Relaxed surfaces of K2SnO3 (Pnma)

Miller indices refer to the conventional cell with roughly a = 5.7 Å, b = 10.2 Å, c = 7.1 Å. A slab's termination, or an adsorbate's site, needn't be the most stable one. Unless it was free, the lattice is the bulk crystal's, which may come from another functional.

A (010) slab with H added as an adsorbate (1 H, 8 K, 12 O and 4 Sn atoms, net moment 0.3 μB), relaxed in RPBE with the first 14 atoms held:
25
Lattice="5.9026 0 0 0 7.2978 0 0 0 24.4166" pbc="T T F"
K 4.689 0.604 6.599
K 1.738 3.045 6.599
O 0.1 5.146 6.986
O 3.051 5.801 6.986
O 1.009 0.774 8.175
O 3.96 2.875 8.175
Sn 4.359 4.811 8.272
Sn 1.408 6.135 8.272
O 2.81 5.459 9.674
O 5.761 5.488 9.674
K 4.541 0.848 10.012
K 1.59 2.801 10.012
K 4.313 4.497 11.904
K 1.362 6.45 11.904
O 0.146 1.682 12.291
O 3.121 1.851 12.344
O 1.86 4.338 13.628
Sn 4.516 1.088 13.75
Sn 1.547 2.263 13.676
O 4.86 6.441 13.719
H 1.147 4.759 14.145
O 5.796 2.239 14.972
O 2.873 1.504 15.055
K 4.135 4.539 15.524
K 1.148 0.997 16.977

A (010) slab with H added as an adsorbate (1 H, 8 K, 12 O and 4 Sn atoms), relaxed in RPBE with the first 14 atoms held:
25
Lattice="5.9026 0 0 0 7.2978 0 0 0 24.4166" pbc="T T F"
K 4.689 0.604 6.599
K 1.738 3.045 6.599
O 0.1 5.146 6.986
O 3.051 5.801 6.986
O 1.009 0.774 8.175
O 3.96 2.875 8.175
Sn 4.359 4.811 8.272
Sn 1.408 6.135 8.272
O 2.81 5.459 9.674
O 5.761 5.488 9.674
K 4.541 0.848 10.012
K 1.59 2.801 10.012
K 4.313 4.497 11.904
K 1.362 6.45 11.904
O 5.889 2.105 12.29
O 2.917 1.567 12.522
Sn 4.589 1.116 13.685
Sn 1.489 2.565 13.72
O 5.069 6.502 13.686
O 2.087 4.439 13.869
O 5.876 2.05 15.059
O 3.003 1.346 15.24
K 4.334 4.442 15.344
K 1.207 6.638 15.497
H 3.351 1.658 16.099

A (010) slab (8 K, 12 O and 4 Sn atoms), relaxed in RPBE with the first 14 atoms held:
24
Lattice="5.9026 0 0 0 7.2978 0 0 0 24.4166" pbc="T T F"
K 4.689 0.604 6.599
K 1.738 3.045 6.599
O 0.1 5.146 6.986
O 3.051 5.801 6.986
O 1.009 0.774 8.175
O 3.96 2.875 8.175
Sn 4.359 4.811 8.272
Sn 1.408 6.135 8.272
O 2.81 5.459 9.674
O 5.761 5.488 9.674
K 4.541 0.848 10.012
K 1.59 2.801 10.012
K 4.313 4.497 11.904
K 1.362 6.45 11.904
O 0.145 1.796 12.243
O 3.096 1.85 12.243
Sn 4.49 1.162 13.645
Sn 1.539 2.485 13.644
O 1.934 4.422 13.743
O 4.885 6.522 13.746
O 2.842 1.49 14.929
O 5.794 2.157 14.929
K 4.158 4.255 15.316
K 1.207 6.69 15.318

A (011) slab with H added as an adsorbate (1 H, 16 K, 24 O and 8 Sn atoms), relaxed in RPBE with the first 34 atoms held:
49
Lattice="5.9026 0 0 0 13.0024 0 0 0 27.3175" pbc="T T F"
K 4.395 3.385 6.695
K 4.459 9.886 6.695
O 4.721 5.73 7.552
O 4.133 12.231 7.552
O 5.878 2.039 8.383
O 2.976 8.54 8.383
K 1.427 4.808 8.454
K 1.524 11.309 8.454
O 2.977 2.284 8.678
O 5.877 8.785 8.678
Sn 4.342 0.667 8.878
Sn 4.512 7.168 8.878
Sn 1.386 1.538 9.853
Sn 1.565 8.04 9.853
O 5.829 0.022 10.227
O 3.025 6.523 10.227
O 2.858 0.101 10.302
O 0.094 6.602 10.302
K 4.475 4.058 10.673
K 4.379 10.559 10.673
O 1.111 2.825 11.321
O 1.841 9.326 11.321
K 1.545 5.307 12.293
K 1.406 11.808 12.293
K 4.496 1.194 12.525
K 4.358 7.695 12.525
O 4.062 3.677 13.497
O 4.792 10.178 13.497
K 1.524 2.444 14.145
K 1.427 8.945 14.145
O 5.809 6.4 14.515
O 3.045 12.901 14.515
O 2.877 6.479 14.591
O 0.074 12.981 14.591
Sn 4.344 4.962 14.957
Sn 4.515 11.44 14.976
Sn 1.397 5.814 15.913
Sn 1.553 12.237 15.856
O 0.047 4.179 16.114
O 2.926 10.697 16.166
K 4.422 1.819 16.37
O 2.942 4.437 16.429
K 4.457 8.102 16.464
O 0.012 10.979 16.484
O 1.755 0.762 17.339
O 1.171 7.184 17.308
H 1.715 0.301 18.2
K 1.476 9.502 18.219
K 1.431 3.552 18.366

A (011) slab (16 K, 24 O and 8 Sn atoms), relaxed in RPBE with the first 34 atoms held:
48
Lattice="5.9026 0 0 0 13.0024 0 0 0 27.3175" pbc="T T F"
K 4.395 3.385 6.695
K 4.459 9.886 6.695
O 4.721 5.73 7.552
O 4.133 12.231 7.552
O 5.878 2.039 8.383
O 2.976 8.54 8.383
K 1.427 4.808 8.454
K 1.524 11.309 8.454
O 2.977 2.284 8.678
O 5.877 8.785 8.678
Sn 4.342 0.667 8.878
Sn 4.512 7.168 8.878
Sn 1.386 1.538 9.853
Sn 1.565 8.04 9.853
O 5.829 0.022 10.227
O 3.025 6.523 10.227
O 2.858 0.101 10.302
O 0.094 6.602 10.302
K 4.475 4.058 10.673
K 4.379 10.559 10.673
O 1.111 2.825 11.321
O 1.841 9.326 11.321
K 1.545 5.307 12.293
K 1.406 11.808 12.293
K 4.496 1.194 12.525
K 4.358 7.695 12.525
O 4.062 3.677 13.497
O 4.792 10.178 13.497
K 1.524 2.444 14.145
K 1.427 8.945 14.145
O 5.809 6.4 14.515
O 3.045 12.901 14.515
O 2.877 6.479 14.591
O 0.074 12.981 14.591
Sn 4.337 4.963 14.964
Sn 4.516 11.464 14.965
Sn 1.391 5.833 15.938
Sn 1.56 12.335 15.939
O 0.025 4.218 16.14
O 2.925 10.718 16.139
K 4.377 1.695 16.364
O 2.926 4.46 16.433
K 4.478 8.195 16.368
O 0.024 10.962 16.434
O 1.769 0.772 17.264
O 1.181 7.27 17.267
K 1.441 3.117 18.123
K 1.509 9.613 18.119
